Relaxed structures: P-3m1 AgScSe2(10-10) on P41212 TeO2(110)

2 cells of AgScSe2(10-10) on 1 of TeO2(110), with [0001] along [1-10]; the film is strained by +2.5% and −2.2% in the plane and +0.0% along its normal. The learned potential PET-MAD placed the film on the substrate, for up to three pairs of terminations. DFT then relaxed up to 6 Å on each side of the interface, with the rest of the substrate held and the rest of the film rigid, and the same atoms of each slab alone.

The interface (14 Ag, 48 O, 14 Sc, 28 Se and 24 Te atoms), relaxed in r2SCAN+rVV10:
128
Lattice="6.7541 0 0 0 7.6001 0 0 0 60.48" pbc="T T F"
O 5.139 2.938 7.768
Te 3.637 2.231 8.464
Te 6.246 7.58 8.573
O 4.346 0.399 8.77
O 6.204 6.059 9.64
O 0.322 1.213 9.69
O 3.799 2.478 10.373
O 2.92 5.314 10.476
O 1.272 3.252 11.246
O 5.357 4.215 11.498
Te 3.271 3.938 11.624
Te 6.542 5.653 11.721
Te 0.089 1.886 11.764
Te 3.306 7.555 11.894
O 5.351 7.076 12.122
O 1.258 0.441 12.194
O 3.745 1.356 13.113
O 2.918 6.146 13.111
O 0.411 2.395 13.778
O 6.377 5.246 13.821
O 4.713 3.311 14.735
O 2.041 4.289 14.735
Te 0 3.8 14.988
Te 3.531 1.9 15.142
Te 3.223 5.7 15.142
Te 0 0 15.296
O 4.713 0.489 15.549
O 2.041 7.111 15.549
O 0.407 1.411 16.478
O 6.347 6.189 16.478
O 3.784 2.389 17.183
O 2.97 5.211 17.183
O 1.336 3.311 18.112
O 5.418 4.289 18.112
Te 3.377 3.8 18.365
Te 0.154 1.9 18.519
Te 6.6 5.7 18.519
Te 3.377 0 18.673
O 1.336 0.489 18.926
O 5.418 7.111 18.926
O 3.784 1.411 19.855
O 2.97 6.189 19.855
O 0.407 2.389 20.56
O 6.347 5.211 20.56
O 4.713 3.311 21.489
O 2.041 4.289 21.489
Te 0 3.8 21.742
Te 3.531 1.9 21.896
Te 3.223 5.7 21.896
Te 0 0 22.05
O 4.713 0.489 22.304
O 2.041 7.111 22.304
O 6.336 6.156 23.207
O 0.427 1.39 23.261
O 3.694 2.397 23.917
O 2.914 5.16 23.944
O 5.421 4.238 24.838
O 1.285 3.244 25.214
Te 3.412 3.784 25.16
Te 6.581 5.706 25.223
Te 0.006 1.84 25.332
Te 3.229 0.187 25.539
O 5.372 7.065 25.624
O 1.216 0.449 25.78
O 3.783 1.69 26.46
O 3.096 6.763 27.165
O 6.396 5.111 27.332
O 6.649 2.275 27.387
Te 0.781 3.796 28.053
Te 4.629 7.277 28.44
O 3.872 1.051 29.515
O 4.05 5.834 29.514
Se 6.675 3.538 30.425
Se 6.744 7.354 30.42
Sc 4.831 1.502 31.17
Sc 4.912 5.532 31.253
Ag 1.525 1.596 31.811
Ag 1.529 5.472 31.795
Se 3.402 3.532 32.328
Se 3.36 7.325 32.533
Se 6.309 1.669 33.673
Se 6.343 5.438 33.711
Ag 1.424 3.529 34.724
Sc 4.764 3.553 34.755
Ag 1.378 7.373 34.766
Sc 4.789 7.353 34.793
Se 3.179 1.649 35.887
Se 3.179 5.449 35.887
Se 6.295 3.58 36.994
Se 6.295 7.38 36.994
Ag 1.359 1.667 38.123
Sc 4.736 1.667 38.123
Ag 1.359 5.467 38.123
Sc 4.736 5.467 38.123
Se 3.179 3.549 39.253
Se 3.179 7.349 39.253
Se 6.295 1.68 40.36
Se 6.295 5.48 40.36
Ag 1.359 3.567 41.489
Sc 4.736 3.567 41.489
Ag 1.359 7.367 41.489
Sc 4.736 7.367 41.489
Se 3.179 1.649 42.619
Se 3.179 5.449 42.619
Se 6.295 3.58 43.726
Se 6.295 7.38 43.726
Ag 1.359 1.667 44.855
Sc 4.736 1.667 44.855
Ag 1.359 5.467 44.855
Sc 4.736 5.467 44.855
Se 3.179 3.549 45.985
Se 3.179 7.349 45.985
Se 6.295 1.68 47.092
Se 6.295 5.48 47.092
Sc 4.729 3.577 48.219
Sc 4.729 7.377 48.219
Ag 1.23 3.58 48.261
Ag 1.23 7.38 48.261
Se 3.082 1.675 49.205
Se 3.082 5.476 49.205
Se 6.118 3.574 50.606
Se 6.118 7.373 50.606
Ag 1.288 1.674 51.419
Ag 1.288 5.474 51.419
Sc 4.321 1.677 51.503
Sc 4.321 5.477 51.503
Se 2.965 3.574 52.695
Se 2.965 7.374 52.695

The strained slab of P-3m1 AgScSe2(10-10) alone (14 Ag, 14 Sc and 28 Se atoms), relaxed in r2SCAN+rVV10:
56
Lattice="6.7541 0 0 0 7.6001 0 0 0 35.84" pbc="T T F"
Se 6.481 3.582 6.758
Se 6.477 7.382 6.755
Ag 1.433 1.678 7.948
Sc 5.118 1.683 7.924
Ag 1.433 5.485 7.948
Sc 5.118 5.481 7.923
Se 3.319 3.582 8.81
Se 3.321 7.383 8.809
Se 6.364 1.681 10.216
Se 6.364 5.481 10.216
Ag 1.484 7.374 11.047
Ag 1.477 3.574 11.068
Sc 4.726 3.58 11.216
Sc 4.729 7.38 11.217
Se 3.15 1.675 12.318
Se 3.15 5.475 12.318
Se 6.266 3.605 13.425
Se 6.266 7.405 13.425
Ag 1.331 1.692 14.554
Sc 4.707 1.692 14.554
Ag 1.331 5.492 14.554
Sc 4.707 5.492 14.554
Se 3.15 3.575 15.684
Se 3.15 7.375 15.684
Se 6.266 1.705 16.791
Se 6.266 5.505 16.791
Ag 1.331 3.592 17.92
Sc 4.707 3.592 17.92
Ag 1.331 7.392 17.92
Sc 4.707 7.392 17.92
Se 3.15 1.675 19.05
Se 3.15 5.475 19.05
Se 6.266 3.605 20.157
Se 6.266 7.405 20.157
Ag 1.331 1.692 21.286
Sc 4.707 1.692 21.286
Ag 1.331 5.492 21.286
Sc 4.707 5.492 21.286
Se 3.15 3.575 22.416
Se 3.15 7.375 22.416
Se 6.266 1.705 23.523
Se 6.266 5.505 23.523
Ag 1.202 3.605 24.692
Sc 4.7 3.603 24.65
Ag 1.202 7.405 24.692
Sc 4.7 7.402 24.65
Se 3.053 1.701 25.637
Se 3.053 5.501 25.637
Se 6.089 3.599 27.038
Se 6.089 7.399 27.038
Ag 1.259 1.7 27.85
Ag 1.259 5.5 27.85
Sc 4.292 1.703 27.934
Sc 4.292 5.503 27.934
Se 2.936 3.6 29.127
Se 2.936 7.4 29.127

The interface (14 Ag, 48 O, 14 Sc, 28 Se and 24 Te atoms), relaxed in r2SCAN+rVV10:
128
Lattice="6.7541 0 0 0 7.6001 0 0 0 60.48" pbc="T T F"
O 4.801 0.999 7.714
Te 0.072 0.448 8.177
Te 3.284 1.982 8.182
O 2.216 0.449 8.446
O 0.128 1.951 9.29
O 6.411 6.646 9.315
O 3.731 2.397 9.993
O 2.911 5.323 10.056
O 5.436 4.394 10.801
O 1.33 3.455 11.143
Te 3.364 4.003 11.219
Te 6.614 5.776 11.312
Te 0.114 2.041 11.417
Te 3.362 7.571 11.507
O 1.271 0.549 11.586
O 5.359 7.1 11.868
O 3.705 1.386 12.732
O 2.868 6.176 12.716
O 6.356 5.154 13.351
O 0.426 2.323 13.492
O 4.713 3.311 14.358
O 2.041 4.289 14.358
Te 0 3.8 14.611
Te 3.531 1.9 14.765
Te 3.223 5.7 14.765
Te 0 0 14.919
O 4.713 0.489 15.172
O 2.041 7.111 15.172
O 0.407 1.411 16.101
O 6.347 6.189 16.101
O 3.784 2.389 16.806
O 2.97 5.211 16.806
O 1.336 3.311 17.735
O 5.418 4.289 17.735
Te 3.377 3.8 17.988
Te 0.154 1.9 18.142
Te 6.6 5.7 18.142
Te 3.377 0 18.296
O 1.336 0.489 18.549
O 5.418 7.111 18.549
O 3.784 1.411 19.478
O 2.97 6.189 19.478
O 0.407 2.389 20.183
O 6.347 5.211 20.183
O 4.713 3.311 21.112
O 2.041 4.289 21.112
Te 0 3.8 21.365
Te 3.531 1.9 21.519
Te 3.223 5.7 21.519
Te 0 0 21.673
O 4.713 0.489 21.926
O 2.041 7.111 21.926
O 6.38 6.105 22.762
O 0.406 1.326 22.969
O 3.695 2.338 23.565
O 2.856 5.171 23.561
O 5.343 4.25 24.182
O 1.311 3.258 24.632
Te 3.353 3.787 24.751
Te 6.441 5.663 24.794
Te 3.361 0.191 25.036
Te 0.091 1.856 24.99
O 5.348 7.193 24.994
O 1.246 0.49 25.568
O 3.803 1.519 26.199
O 3.178 6.326 26.375
O 5.614 5.105 26.634
O 0.134 2.575 27.105
O 1.33 5.059 27.651
Te 6.406 4.109 28.001
Te 2.295 6.663 28.048
O 3.457 5.772 29.246
Se 1.329 3.128 30.319
Se 0.838 7.04 30.613
Sc 2.782 5.265 31.08
Sc 2.549 1.305 31.676
Ag 6.186 1.581 31.704
Ag 6.335 4.908 31.773
Se 4.278 3.297 32.41
Se 4.321 7.093 32.458
Se 1.432 5.143 33.767
Se 1.277 1.37 33.903
Ag 6.233 3.363 34.7
Ag 6.253 6.944 34.671
Sc 2.952 7.039 34.848
Sc 2.954 3.273 34.874
Se 4.547 1.364 35.954
Se 4.547 5.164 35.954
Se 1.431 3.233 37.062
Se 1.431 7.034 37.062
Sc 2.99 1.347 38.191
Ag 6.366 1.347 38.19
Sc 2.99 5.146 38.191
Ag 6.366 5.147 38.19
Se 4.547 3.264 39.32
Se 4.547 7.064 39.32
Se 1.431 1.333 40.427
Se 1.431 5.134 40.427
Sc 2.99 3.247 41.556
Ag 6.366 3.247 41.556
Sc 2.99 7.046 41.556
Ag 6.366 7.047 41.556
Se 4.547 1.364 42.686
Se 4.547 5.164 42.686
Se 1.431 3.233 43.793
Se 1.431 7.034 43.793
Sc 2.99 1.347 44.922
Ag 6.366 1.347 44.922
Sc 2.99 5.146 44.922
Ag 6.366 5.147 44.922
Se 4.547 3.264 46.052
Se 4.547 7.064 46.052
Se 1.431 1.333 47.159
Se 1.431 5.134 47.159
Sc 2.997 3.236 48.286
Ag 6.495 3.234 48.329
Sc 2.997 7.036 48.286
Ag 6.495 7.034 48.329
Se 4.644 1.338 49.273
Se 4.644 5.138 49.273
Se 1.608 3.24 50.674
Se 1.608 7.04 50.674
Ag 6.438 1.339 51.486
Ag 6.438 5.139 51.486
Sc 3.405 1.336 51.571
Sc 3.405 5.136 51.571
Se 4.761 3.239 52.763
Se 4.761 7.039 52.763
